Relaxed structures from a DFT study of the Σ87 (11 -7 2)[11-2] symmetric tilt grain boundary in bcc Ta

They can include metastable forms and reference structures, such as a clean host or a free molecule. Learned potentials proposed many of the starting structures, and made any amorphous part.

One form of the boundary (Ta104), relaxed in r2SCAN:
104
Lattice="8.0951 0 0 4.0476 8.8985 0 0 0 26.4728" pbc="T T T"
Ta 9.162 6.342 0.032
Ta 3.769 7.226 0.229
Ta 6.455 8.177 0.541
Ta 5.061 0.192 0.789
Ta 7.783 1.085 1.038
Ta 2.393 2.051 1.307
Ta 5.101 2.936 1.512
Ta 7.744 3.831 1.75
Ta 2.296 4.868 2.176
Ta 5.11 5.702 2.342
Ta 7.857 6.606 2.499
Ta 10.661 7.622 2.639
Ta 5.175 8.454 3.03
Ta 3.701 0.459 3.493
Ta 6.274 1.382 3.703
Ta 8.938 2.248 3.702
Ta 3.601 3.246 3.766
Ta 6.612 4.284 4.31
Ta 9.469 7.063 4.875
Ta 4.087 5.786 5.016
Ta 6.695 7.045 5.008
Ta 9.575 4.337 5.474
Ta 11.858 8.65 5.462
Ta 2.03 1.453 6.096
Ta 4.558 2.763 6.086
Ta 7.343 2.396 6.175
Ta 4.856 0.066 6.758
Ta 5.714 7.761 7.295
Ta 8.346 6.01 7.419
Ta 10.989 6.822 7.387
Ta 5.741 4.989 7.56
Ta 3.082 4.125 8.017
Ta 8.553 3.293 8.333
Ta 5.758 2.294 8.612
Ta 8.226 0.531 8.696
Ta 3.047 1.356 8.706
Ta 9.733 8.384 9.374
Ta 7.106 7.476 9.567
Ta 4.39 6.586 9.758
Ta 9.787 5.61 10.021
Ta 7.05 4.733 10.268
Ta 4.374 3.833 10.546
Ta 1.691 2.876 10.79
Ta 7.09 1.985 11.029
Ta 4.345 1.079 11.268
Ta 1.63 0.121 11.469
Ta 11.094 8.095 11.789
Ta 8.405 7.184 12.031
Ta 5.727 6.268 12.271
Ta 3.042 5.348 12.536
Ta 8.433 4.427 12.785
Ta 5.717 3.483 13.049
Ta 2.981 2.557 13.268
Ta 8.373 1.672 13.465
Ta 5.688 0.721 13.778
Ta 7.082 8.707 14.025
Ta 4.359 7.813 14.274
Ta 9.75 6.848 14.544
Ta 7.042 5.962 14.749
Ta 4.399 5.067 14.986
Ta 9.846 4.03 15.412
Ta 7.033 3.197 15.579
Ta 4.286 2.293 15.736
Ta 1.482 1.276 15.875
Ta 6.968 0.444 16.266
Ta 8.442 8.44 16.73
Ta 3.205 6.65 16.938
Ta 5.869 7.516 16.939
Ta 8.542 5.652 17.003
Ta 5.531 4.614 17.546
Ta 2.674 1.836 18.112
Ta 5.447 1.853 18.244
Ta 8.056 3.113 18.252
Ta 0.285 0.249 18.698
Ta 2.567 4.561 18.71
Ta 7.585 6.136 19.322
Ta 10.113 7.445 19.332
Ta 4.799 6.502 19.411
Ta 7.287 8.833 19.994
Ta 6.429 1.137 20.532
Ta 1.153 2.076 20.623
Ta 3.796 2.889 20.656
Ta 6.402 3.909 20.797
Ta 9.061 4.773 21.253
Ta 3.59 5.605 21.57
Ta 6.385 6.604 21.848
Ta 9.095 7.543 21.943
Ta 3.916 8.367 21.932
Ta 2.409 0.514 22.611
Ta 5.037 1.422 22.803
Ta 7.752 2.312 22.995
Ta 2.355 3.288 23.258
Ta 5.092 4.165 23.504
Ta 7.769 5.066 23.782
Ta 10.452 6.023 24.027
Ta 5.053 6.914 24.266
Ta 7.797 7.82 24.505
Ta 10.513 8.778 24.705
Ta 1.049 0.803 25.026
Ta 3.737 1.715 25.268
Ta 6.415 2.631 25.508
Ta 9.101 3.55 25.772
Ta 3.709 4.471 26.022
Ta 6.426 5.415 26.285

One form of the boundary (Ta102), relaxed in r2SCAN:
102
Lattice="8.0951 0 0 4.0476 8.8985 0 0 0 25.8709" pbc="T T T"
Ta 11.241 8.088 0.125
Ta 1.822 0.096 0.332
Ta 4.519 1.026 0.679
Ta 7.233 1.925 0.9
Ta 1.882 2.847 1.103
Ta 4.509 3.805 1.479
Ta 7.172 4.748 1.619
Ta 9.904 5.653 1.921
Ta 4.503 6.564 2.158
Ta 7.189 7.491 2.349
Ta 9.892 8.402 2.688
Ta 0.51 0.384 2.883
Ta 3.257 1.315 3.213
Ta 5.954 2.222 3.378
Ta 8.69 3.154 3.369
Ta 3.084 4.167 4.153
Ta 5.764 5.086 4.266
Ta 8.473 5.968 4.338
Ta 11.096 6.946 4.636
Ta 5.792 7.914 4.861
Ta 8.723 8.662 5.442
Ta 7.426 0.613 5.635
Ta 2.059 1.728 5.674
Ta 4.856 2.572 5.725
Ta 7.702 3.432 5.683
Ta 4.159 5.904 6.724
Ta 7.021 6.676 6.733
Ta 9.462 5.236 6.944
Ta 6.276 4.234 7.708
Ta 3.443 3.332 7.777
Ta 6.195 1.482 8.03
Ta 8.893 2.405 8.027
Ta 3.533 0.519 8.097
Ta 4.927 8.501 8.211
Ta 10.335 7.649 8.391
Ta 7.757 6.678 9.23
Ta 4.956 5.851 9.406
Ta 2.262 4.882 9.627
Ta 7.68 3.884 10.028
Ta 4.935 2.961 10.147
Ta 2.26 2.009 10.334
Ta 7.625 1.077 10.502
Ta 4.912 0.183 10.697
Ta 6.255 8.194 11.052
Ta 3.562 7.301 11.247
Ta 8.991 6.361 11.616
Ta 6.28 5.453 11.901
Ta 3.582 4.521 12.089
Ta 8.995 3.568 12.388
Ta 6.284 2.639 12.581
Ta 3.6 1.717 12.796
Ta 0.902 0.811 13.061
Ta 10.321 8.803 13.268
Ta 7.624 7.872 13.615
Ta 4.909 6.974 13.836
Ta 10.261 6.051 14.038
Ta 7.634 5.093 14.414
Ta 4.971 4.15 14.554
Ta 2.239 3.246 14.856
Ta 7.64 2.335 15.093
Ta 4.953 1.407 15.285
Ta 2.25 0.497 15.623
Ta 11.633 8.515 15.818
Ta 8.886 7.583 16.149
Ta 3.453 5.744 16.305
Ta 6.189 6.676 16.313
Ta 9.059 4.731 17.089
Ta 6.378 3.813 17.201
Ta 3.669 2.93 17.273
Ta 1.047 1.952 17.572
Ta 6.351 0.985 17.796
Ta 3.42 0.236 18.377
Ta 4.44 5.467 18.618
Ta 10.083 7.171 18.61
Ta 4.717 8.286 18.57
Ta 7.287 6.327 18.66
Ta 5.122 2.223 19.669
Ta 7.984 2.994 19.659
Ta 2.68 3.663 19.879
Ta 5.867 4.664 20.643
Ta 8.699 5.567 20.713
Ta 3.249 6.494 20.962
Ta 5.948 7.417 20.966
Ta 8.609 8.379 21.033
Ta 7.216 0.398 21.147
Ta 1.808 1.249 21.327
Ta 4.385 2.221 22.166
Ta 7.187 3.048 22.342
Ta 9.881 4.016 22.562
Ta 4.463 5.015 22.963
Ta 7.208 5.938 23.082
Ta 9.882 6.889 23.269
Ta 4.518 7.822 23.437
Ta 7.23 8.715 23.632
Ta 5.887 0.705 23.988
Ta 8.581 1.597 24.182
Ta 3.152 2.538 24.552
Ta 5.863 3.445 24.837
Ta 8.561 4.378 25.024
Ta 3.148 5.33 25.323
Ta 5.858 6.26 25.516
Ta 8.542 7.182 25.732

One form of the boundary (Ta196), relaxed in r2SCAN:
196
Lattice="8.0951 0 0 0 17.797 0 0 0 24.9821" pbc="T T T"
Ta 7.851 0.723 0.062
Ta 3.911 9.65 0.087
Ta 2.433 1.657 0.225
Ta 6.612 10.523 0.366
Ta 5.128 2.534 0.454
Ta 1.198 11.446 0.672
Ta 7.842 3.483 0.832
Ta 3.856 12.385 0.925
Ta 2.46 4.421 0.968
Ta 6.63 13.263 1.131
Ta 5.262 5.264 1.281
Ta 1.258 14.216 1.331
Ta 8.011 6.244 1.468
Ta 3.862 15.114 1.596
Ta 2.555 7.15 1.72
Ta 6.474 16.033 1.864
Ta 5.258 8.054 2.037
Ta 3.684 0.038 2.297
Ta 7.985 9.027 2.338
Ta 0.947 17.074 2.327
Ta 6.378 1.025 2.427
Ta 2.651 9.869 2.518
Ta 1.032 2.08 2.747
Ta 3.806 2.792 2.816
Ta 5.305 10.704 2.799
Ta 5.273 13.512 3.509
Ta 3.888 5.599 3.618
Ta 2.573 12.634 3.617
Ta 8.043 14.446 3.613
Ta 1.17 4.661 3.699
Ta 7.787 11.686 3.736
Ta 6.639 6.519 3.769
Ta 6.407 3.686 3.862
Ta 2.685 15.606 4.109
Ta 1.309 7.482 4.159
Ta 5.444 16.111 4.67
Ta 2.126 0.718 4.846
Ta 4.048 8.256 4.791
Ta 4.772 0.991 4.88
Ta 7.469 1.172 4.942
Ta 6.853 8.998 5.004
Ta 1.751 10.12 4.975
Ta 4.953 11.31 5.382
Ta 3.553 3.434 5.451
Ta 0.16 16.387 5.486
Ta 4.037 13.911 6.037
Ta 5.356 5.639 6.133
Ta 2.594 5.897 6.109
Ta 7.987 6.009 6.117
Ta 6.751 13.605 6.097
Ta 1.32 13.886 6.089
Ta 0.766 3.331 6.417
Ta 6.025 2.798 6.852
Ta 7.455 10.843 6.881
Ta 2.37 11.604 7.05
Ta 2.955 16.504 6.962
Ta 1.485 8.592 7.307
Ta 4.323 9.594 7.332
Ta 0.486 0.699 7.433
Ta 3.269 1.53 7.385
Ta 5.848 17.689 7.37
Ta 6.849 7.943 7.801
Ta 0.302 15.732 8.135
Ta 4.145 7.015 8.209
Ta 5.587 15.056 8.16
Ta 5.388 12.254 8.472
Ta 4.159 4.219 8.61
Ta 6.843 5.074 8.611
Ta 1.403 5.981 8.551
Ta 2.861 14.011 8.623
Ta 0.121 13.004 8.737
Ta 1.615 3.213 9.146
Ta 7.116 2.332 9.391
Ta 0.237 10.277 9.511
Ta 2.945 11.184 9.519
Ta 4.506 1.491 9.676
Ta 1.727 0.456 9.838
Ta 5.604 9.43 9.806
Ta 7.006 17.38 10.03
Ta 2.853 8.442 10.084
Ta 4.264 16.493 10.101
Ta 0.115 7.58 10.351
Ta 5.56 6.65 10.629
Ta 1.537 15.529 10.568
Ta 6.931 14.643 10.727
Ta 2.885 5.718 10.901
Ta 4.281 13.712 10.966
Ta 0.177 4.824 11.148
Ta 5.612 3.917 11.344
Ta 1.513 12.804 11.294
Ta 6.923 11.884 11.397
Ta 2.919 2.975 11.61
Ta 4.25 10.937 11.814
Ta 0.26 2.041 11.883
Ta 1.499 10.022 12.023
Ta 5.68 1.106 12.135
Ta 2.971 0.209 12.304
Ta 6.893 9.091 12.283
Ta 4.184 8.147 12.578
Ta 0.245 17.074 12.553
Ta 5.662 16.14 12.716
Ta 1.483 7.274 12.857
Ta 2.967 15.263 12.945
Ta 6.897 6.351 13.163
Ta 0.253 14.314 13.323
Ta 4.239 5.412 13.416
Ta 5.635 13.376 13.459
Ta 1.465 4.534 13.622
Ta 6.837 3.581 13.822
Ta 2.833 12.533 13.772
Ta 0.084 11.553 13.959
Ta 4.233 2.683 14.087
Ta 5.54 10.647 14.211
Ta 1.621 1.764 14.355
Ta 2.837 9.743 14.528
Ta 7.148 0.723 14.818
Ta 0.111 8.77 14.829
Ta 4.411 17.759 14.788
Ta 1.717 16.772 14.919
Ta 5.444 7.928 15.009
Ta 7.063 15.717 15.239
Ta 2.79 7.093 15.29
Ta 4.289 15.005 15.307
Ta 2.822 4.285 16
Ta 0.052 3.351 16.104
Ta 5.522 5.163 16.108
Ta 4.207 12.198 16.109
Ta 0.308 6.111 16.228
Ta 6.925 13.136 16.19
Ta 1.457 11.278 16.26
Ta 1.689 14.111 16.353
Ta 5.41 2.191 16.6
Ta 6.786 10.315 16.65
Ta 2.652 1.686 17.161
Ta 4.047 9.541 17.282
Ta 5.969 17.079 17.337
Ta 0.626 16.625 17.433
Ta 3.323 16.806 17.371
Ta 6.344 7.677 17.466
Ta 1.242 8.799 17.496
Ta 3.143 6.487 17.873
Ta 4.542 14.363 17.943
Ta 7.935 1.41 17.977
Ta 4.059 3.886 18.528
Ta 6.775 3.911 18.58
Ta 1.344 4.192 18.589
Ta 0.108 11.788 18.608
Ta 5.501 11.9 18.6
Ta 2.74 12.158 18.624
Ta 7.329 14.466 18.908
Ta 2.07 14.999 19.343
Ta 0.64 6.954 19.372
Ta 5.14 1.293 19.453
Ta 5.725 6.193 19.541
Ta 3.772 8.203 19.823
Ta 6.61 9.205 19.798
Ta 2.247 0.108 19.861
Ta 4.826 16.267 19.876
Ta 7.609 17.098 19.924
Ta 1.246 9.854 20.292
Ta 7.793 2.065 20.626
Ta 2.509 2.741 20.651
Ta 3.95 10.782 20.7
Ta 2.707 5.543 20.963
Ta 6.692 11.816 21.042
Ta 5.234 3.786 21.114
Ta 1.252 12.723 21.102
Ta 3.936 13.578 21.101
Ta 7.974 4.793 21.228
Ta 6.48 14.584 21.637
Ta 0.979 15.465 21.882
Ta 5.15 6.613 22.01
Ta 7.858 7.52 22.002
Ta 3.59 16.306 22.167
Ta 2.492 8.367 22.297
Ta 6.368 17.341 22.329
Ta 1.089 0.417 22.521
Ta 3.831 1.304 22.593
Ta 5.242 9.355 22.575
Ta 7.98 10.217 22.842
Ta 6.558 2.268 23.059
Ta 2.535 11.147 23.12
Ta 1.164 3.154 23.218
Ta 5.21 12.079 23.392
Ta 3.814 4.085 23.457
Ta 7.918 12.973 23.639
Ta 6.583 4.993 23.785
Ta 2.483 13.88 23.835
Ta 1.172 5.913 23.888
Ta 5.176 14.822 24.101
Ta 3.845 6.86 24.305
Ta 7.835 15.756 24.374
Ta 6.596 7.775 24.514
Ta 2.415 16.691 24.626
Ta 1.202 8.706 24.774
Ta 5.124 17.588 24.795

One form of the boundary (Ta100), relaxed in r2SCAN:
100
Lattice="8.0951 0 0 4.0476 8.8985 0 0 0 25.3782" pbc="T T T"
Ta 4.471 7.325 0.103
Ta 7.172 8.247 0.325
Ta 5.813 0.279 0.564
Ta 8.532 1.169 0.853
Ta 3.147 2.092 1.07
Ta 5.819 3.026 1.395
Ta 8.496 3.952 1.621
Ta 3.106 4.87 1.863
Ta 5.816 5.785 2.103
Ta 8.5 6.718 2.34
Ta 11.207 7.635 2.576
Ta 5.845 8.53 2.869
Ta 4.505 0.586 3.109
Ta 7.224 1.469 3.36
Ta 1.88 2.392 3.511
Ta 4.463 3.358 3.922
Ta 7.096 4.305 4.172
Ta 9.802 5.206 4.356
Ta 4.402 6.066 4.511
Ta 7.094 7.069 4.898
Ta 9.829 8.002 5.072
Ta 4.663 8.675 5.53
Ta 3.308 0.885 5.695
Ta 8.729 2.534 5.747
Ta 5.993 1.817 5.781
Ta 2.912 3.808 6.594
Ta 5.483 4.947 6.827
Ta 8.268 5.676 6.77
Ta 11.039 6.607 6.877
Ta 7.626 3.213 7.918
Ta 4.832 2.278 8.037
Ta 7.506 0.372 8.093
Ta 2.077 1.37 8.089
Ta 8.916 8.343 8.195
Ta 6.289 7.486 8.332
Ta 9.175 5.579 9.279
Ta 3.796 6.53 9.251
Ta 6.351 4.773 9.589
Ta 3.621 3.752 9.828
Ta 9.055 2.788 10.197
Ta 6.327 1.895 10.338
Ta 3.621 0.941 10.48
Ta 0.917 0.033 10.687
Ta 10.32 8.047 11.007
Ta 7.689 7.114 11.19
Ta 5.017 6.201 11.597
Ta 10.391 5.287 11.797
Ta 7.688 4.383 12.074
Ta 4.983 3.429 12.314
Ta 2.294 2.483 12.54
Ta 7.671 1.573 12.792
Ta 4.971 0.651 13.014
Ta 6.33 8.62 13.253
Ta 3.61 7.729 13.542
Ta 8.996 6.807 13.759
Ta 6.324 5.873 14.084
Ta 3.647 4.947 14.31
Ta 9.037 4.029 14.552
Ta 6.327 3.113 14.792
Ta 3.643 2.181 15.03
Ta 0.936 1.263 15.265
Ta 6.298 0.368 15.558
Ta 7.638 8.312 15.798
Ta 4.919 7.43 16.049
Ta 10.263 6.506 16.2
Ta 7.679 5.541 16.611
Ta 5.046 4.593 16.861
Ta 2.341 3.692 17.045
Ta 7.74 2.832 17.2
Ta 5.049 1.829 17.587
Ta 2.313 0.897 17.761
Ta 7.479 0.224 18.219
Ta 3.414 6.365 18.436
Ta 8.835 8.013 18.384
Ta 6.149 7.081 18.47
Ta 9.231 5.09 19.284
Ta 3.875 3.223 19.459
Ta 6.66 3.951 19.516
Ta 1.103 2.292 19.566
Ta 4.517 5.685 20.607
Ta 7.31 6.62 20.726
Ta 10.066 7.529 20.779
Ta 4.637 8.527 20.782
Ta 3.227 0.556 20.884
Ta 5.854 1.412 21.021
Ta 8.346 2.368 21.94
Ta 2.968 3.32 21.968
Ta 5.792 4.125 22.278
Ta 8.521 5.147 22.517
Ta 3.088 6.11 22.886
Ta 5.816 7.004 23.027
Ta 8.522 7.957 23.169
Ta 11.226 8.865 23.376
Ta 1.822 0.851 23.696
Ta 4.454 1.785 23.879
Ta 7.126 2.697 24.286
Ta 1.751 3.612 24.486
Ta 4.455 4.516 24.763
Ta 7.16 5.469 25.003
Ta 9.848 6.416 25.229

The cleaved cell (Ta102, net moment 1.1 μB), relaxed in r2SCAN:
102
Lattice="8.0951 0 0 4.0476 8.8985 0 0 0 38.8709" pbc="T T F"
Ta 6.361 6.897 7.055
Ta 3.692 6.026 7.156
Ta 8.978 5.166 7.428
Ta 6.28 4.247 7.559
Ta 3.588 3.345 7.772
Ta 9.031 2.44 8.007
Ta 6.346 1.515 8.228
Ta 3.642 0.566 8.452
Ta 4.942 8.516 8.696
Ta 10.347 7.605 8.915
Ta 7.641 6.658 9.312
Ta 4.956 5.754 9.52
Ta 2.273 4.819 9.726
Ta 7.661 3.875 9.97
Ta 4.946 2.951 10.19
Ta 2.259 2.032 10.429
Ta 7.659 1.125 10.675
Ta 4.969 0.219 10.915
Ta 6.302 8.209 11.26
Ta 3.598 7.284 11.47
Ta 8.999 6.336 11.745
Ta 6.29 5.405 12.025
Ta 3.592 4.493 12.197
Ta 9.001 3.566 12.473
Ta 6.321 2.643 12.692
Ta 3.614 1.717 12.932
Ta 0.902 0.819 13.223
Ta 10.324 8.803 13.443
Ta 7.637 7.863 13.756
Ta 4.926 6.959 13.975
Ta 10.271 6.029 14.168
Ta 7.656 5.082 14.516
Ta 4.999 4.133 14.675
Ta 2.257 3.237 14.975
Ta 7.663 2.337 15.23
Ta 4.977 1.398 15.438
Ta 2.274 0.494 15.769
Ta 11.658 8.51 15.964
Ta 8.909 7.578 16.281
Ta 3.478 5.74 16.43
Ta 6.208 6.673 16.44
Ta 9.08 4.732 17.198
Ta 6.407 3.815 17.333
Ta 3.704 2.936 17.395
Ta 1.078 1.961 17.701
Ta 6.378 0.984 17.937
Ta 3.446 0.243 18.511
Ta 4.469 5.478 18.75
Ta 10.108 7.165 18.743
Ta 4.743 8.297 18.71
Ta 7.317 6.331 18.791
Ta 5.143 2.23 19.796
Ta 8.006 2.993 19.784
Ta 2.702 3.67 19.996
Ta 5.894 4.669 20.766
Ta 8.722 5.564 20.851
Ta 3.274 6.495 21.097
Ta 5.977 7.416 21.104
Ta 8.636 8.381 21.168
Ta 7.236 0.402 21.274
Ta 1.831 1.255 21.452
Ta 4.399 2.226 22.288
Ta 7.209 3.052 22.467
Ta 9.912 4.018 22.695
Ta 4.492 5.017 23.095
Ta 7.233 5.94 23.225
Ta 9.911 6.882 23.405
Ta 4.547 7.818 23.573
Ta 7.255 8.71 23.768
Ta 5.911 0.701 24.087
Ta 8.601 1.603 24.31
Ta 3.164 2.532 24.671
Ta 5.879 3.446 24.938
Ta 8.578 4.374 25.165
Ta 3.173 5.326 25.459
Ta 5.899 6.261 25.671
Ta 8.586 7.169 25.885
Ta 11.283 8.09 26.113
Ta 1.838 0.111 26.339
Ta 4.538 1.025 26.641
Ta 7.234 1.931 26.864
Ta 1.848 2.855 27.131
Ta 4.554 3.798 27.418
Ta 7.26 4.732 27.638
Ta 9.964 5.651 27.948
Ta 4.554 6.552 28.172
Ta 7.247 7.469 28.396
Ta 9.938 8.385 28.641
Ta 0.51 0.405 28.876
Ta 3.212 1.346 29.134
Ta 5.902 2.274 29.356
Ta 8.597 3.181 29.565
Ta 3.207 4.123 29.953
Ta 5.894 5.038 30.168
Ta 8.63 5.987 30.397
Ta 3.234 6.941 30.608
Ta 5.919 7.862 30.83
Ta 8.574 8.756 31.072
Ta 7.227 0.76 31.306
Ta 1.833 1.675 31.444
Ta 4.639 2.525 31.713
Ta 7.31 3.404 31.816
